Relaxed surfaces of TbRuAsO (P4/nmm)

Miller indices refer to the conventional cell with roughly a = 4.0 Å, c = 8.1 Å. A slab's termination, or an adsorbate's site, needn't be the most stable one. Unless it was free, the lattice is the bulk crystal's, which may come from another functional.

A (001) slab (2 As, 2 O, 2 Ru and 2 Tb atoms), relaxed in RPBE with the first 2 atoms held:
8
Lattice="4.0765 0 0 0 4.0765 0 0 0 21.931" pbc="T T F"
Tb 1.019 1.019 9.839
As 3.057 3.057 11.541
Tb 3.057 3.057 7.771
O 3.057 1.019 8.623
O 1.019 3.057 8.623
Ru 3.057 1.019 12.842
Ru 1.019 3.057 12.842
As 1.019 1.019 14.201

A (001) slab (2 As, 2 O, 2 Ru and 2 Tb atoms), relaxed in RPBE with the first 4 atoms held:
8
Lattice="4.0765 0 0 0 4.0765 0 0 0 21.931" pbc="T T F"
Tb 3.057 3.057 6.521
O 3.057 1.019 7.373
O 1.019 3.057 7.373
Tb 1.019 1.019 8.589
As 3.057 3.057 10.026
Ru 3.057 1.019 11.36
Ru 1.019 3.057 11.36
As 1.019 1.019 12.717

A (001) slab (2 As, 2 O, 2 Ru and 2 Tb atoms), relaxed in RPBE with the first 4 atoms held:
8
Lattice="4.0765 0 0 0 4.0765 0 0 0 21.931" pbc="T T F"
As 1.019 1.019 6.48
Ru 3.057 1.019 7.839
Ru 1.019 3.057 7.839
As 3.057 3.057 9.14
Tb 1.019 1.019 10.551
O 3.057 1.019 11.827
O 1.019 3.057 11.827
Tb 3.057 3.057 12.624

A (001) slab with O added as an adsorbate (4 As, 5 O, 4 Ru and 4 Tb atoms), relaxed in RPBE with the first 8 atoms held:
17
Lattice="4.0765 4.0765 0 -4.0765 4.0765 0 0 0 21.931" pbc="T T F"
As 1.019 1.019 6.48
As 1.019 5.096 6.48
Ru -1.019 1.019 7.839
Ru -3.057 3.057 7.839
Ru 1.019 3.057 7.839
Ru -1.019 5.096 7.839
As -1.019 3.057 9.14
As 3.057 3.057 9.14
Tb -3.057 4.917 10.878
Tb 1.019 5.277 10.878
O 1.019 3.059 11.564
O -1.018 1.02 12.038
O -1.02 5.097 12.038
O -3.057 3.058 12.161
Tb -0.701 3.059 12.979
Tb 2.739 3.059 12.979
O 1.019 3.061 14.27

A (001) slab (4 As, 4 O, 4 Ru and 4 Tb atoms), relaxed in RPBE with the first 8 atoms held:
16
Lattice="4.0765 4.0765 0 -4.0765 4.0765 0 0 0 21.931" pbc="T T F"
As 1.019 1.019 6.48
As 1.019 5.096 6.48
Ru -1.019 1.019 7.839
Ru -3.057 3.057 7.839
Ru 1.019 3.057 7.839
Ru -1.019 5.096 7.839
As -1.019 3.057 9.14
As 3.057 3.057 9.14
Tb 1.019 1.019 10.545
Tb 1.019 5.096 10.545
O -1.019 1.019 11.823
O -3.057 3.057 11.823
O 1.019 3.057 11.822
O -1.019 5.096 11.823
Tb -1.019 3.057 12.622
Tb 3.057 3.057 12.622

A (001) slab with CO added as an adsorbate (4 As, 1 C, 5 O, 4 Ru and 4 Tb atoms), relaxed in RPBE with the first 8 atoms held:
18
Lattice="4.0765 4.0765 0 -4.0765 4.0765 0 0 0 21.931" pbc="T T F"
As 1.019 1.019 6.48
As 1.019 5.096 6.48
Ru -1.019 1.019 7.839
Ru -3.057 3.057 7.839
Ru 1.019 3.057 7.839
Ru -1.019 5.096 7.839
As -1.019 3.057 9.14
As 3.057 3.057 9.14
Tb 1.019 1.019 10.593
Tb 1.019 5.095 10.593
O 1.023 3.057 11.846
O -1.019 5.099 11.846
O 3.058 5.092 11.846
O 1.016 7.134 11.845
Tb -1.019 3.057 12.637
Tb 3.058 3.057 12.723
C -1.008 7.133 15.291
O -1.005 7.133 16.455

A (001) slab with CO added as an adsorbate (4 As, 1 C, 5 O, 4 Ru and 4 Tb atoms), relaxed in RPBE with the first 8 atoms held:
18
Lattice="4.0765 4.0765 0 -4.0765 4.0765 0 0 0 21.931" pbc="T T F"
As 1.019 1.019 6.48
As 1.019 5.096 6.48
Ru -1.019 1.019 7.839
Ru -3.057 3.057 7.839
Ru 1.019 3.057 7.839
Ru -1.019 5.096 7.839
As -1.019 3.057 9.14
As 3.057 3.057 9.14
Tb -3.066 5.024 10.629
Tb 1.028 5.175 10.617
O 1.026 3.081 11.671
O -1.013 1.015 11.895
O -1.026 5.098 11.863
O 1.013 7.126 11.992
Tb -0.92 3.074 12.728
Tb 2.968 3.053 12.725
C 0.847 3.46 14.569
O 1.832 4.021 14.986

A (001) slab with N added as an adsorbate (4 As, 1 N, 4 O, 4 Ru and 4 Tb atoms), relaxed in RPBE with the first 8 atoms held:
17
Lattice="4.0765 4.0765 0 -4.0765 4.0765 0 0 0 21.931" pbc="T T F"
As 1.019 1.019 6.48
As 1.019 5.096 6.48
Ru -1.019 1.019 7.839
Ru -3.057 3.057 7.839
Ru 1.019 3.057 7.839
Ru -1.019 5.096 7.839
As -1.019 3.057 9.14
As 3.057 3.057 9.14
Tb -2.907 5.096 10.968
Tb 0.866 5.096 10.968
O 3.056 5.096 11.636
O 1.018 3.057 12.044
O 1.018 7.134 12.044
O -1.02 5.096 12.197
Tb -1.02 2.781 13.055
Tb 3.056 3.334 13.055
N 3.055 5.096 14.373

A (001) slab with N added as an adsorbate (4 As, 1 N, 4 O, 4 Ru and 4 Tb atoms), relaxed in RPBE with the first 8 atoms held:
17
Lattice="4.0765 4.0765 0 -4.0765 4.0765 0 0 0 21.931" pbc="T T F"
Tb -1.019 3.057 6.521
Tb 3.057 3.057 6.521
O -1.019 1.019 7.373
O -3.057 3.057 7.373
O 1.019 3.057 7.373
O -1.019 5.096 7.373
Tb 1.019 1.019 8.589
Tb 1.019 5.096 8.589
As -0.985 3.023 10.031
As 3.01 3.105 10.108
Ru -0.987 5.078 11.313
Ru 1.037 7.102 11.313
Ru -0.972 1.036 11.564
Ru 1.002 3.011 11.564
N 0.402 1.636 12.733
As 0.969 5.146 12.796
As -2.397 4.435 13.235

A (001) slab with H added as an adsorbate (4 As, 1 H, 4 O, 4 Ru and 4 Tb atoms), relaxed in RPBE with the first 8 atoms held:
17
Lattice="4.0765 4.0765 0 -4.0765 4.0765 0 0 0 21.931" pbc="T T F"
As 1.019 1.019 6.48
As 1.019 5.096 6.48
Ru -1.019 1.019 7.839
Ru -3.057 3.057 7.839
Ru 1.019 3.057 7.839
Ru -1.019 5.096 7.839
As -1.019 3.057 9.14
As 3.057 3.057 9.14
Tb -3.057 4.974 10.581
Tb 1.019 5.218 10.581
O 1.019 3.057 11.556
O -1.019 1.019 11.88
O -1.019 5.096 11.88
O -3.057 3.057 12.033
Tb -0.862 3.057 12.657
Tb 2.9 3.057 12.657
H 1.023 3.057 14.223

A (001) slab with H added as an adsorbate (4 As, 1 H, 4 O, 4 Ru and 4 Tb atoms), relaxed in RPBE with the first 8 atoms held:
17
Lattice="4.0765 4.0765 0 -4.0765 4.0765 0 0 0 21.931" pbc="T T F"
As 1.019 1.019 6.48
As 1.019 5.096 6.48
Ru -1.019 1.019 7.839
Ru -3.057 3.057 7.839
Ru 1.019 3.057 7.839
Ru -1.019 5.096 7.839
As -1.019 3.057 9.14
As 3.057 3.057 9.14
Tb 0.991 0.991 10.576
Tb 1.04 5.116 10.569
O 1.009 3.065 11.78
O -1.012 5.086 11.78
O -1.023 1.028 11.904
O -3.048 3.054 11.904
Tb -0.997 3.08 12.633
Tb 3.013 3.013 12.678
H 2.48 2.48 14.685
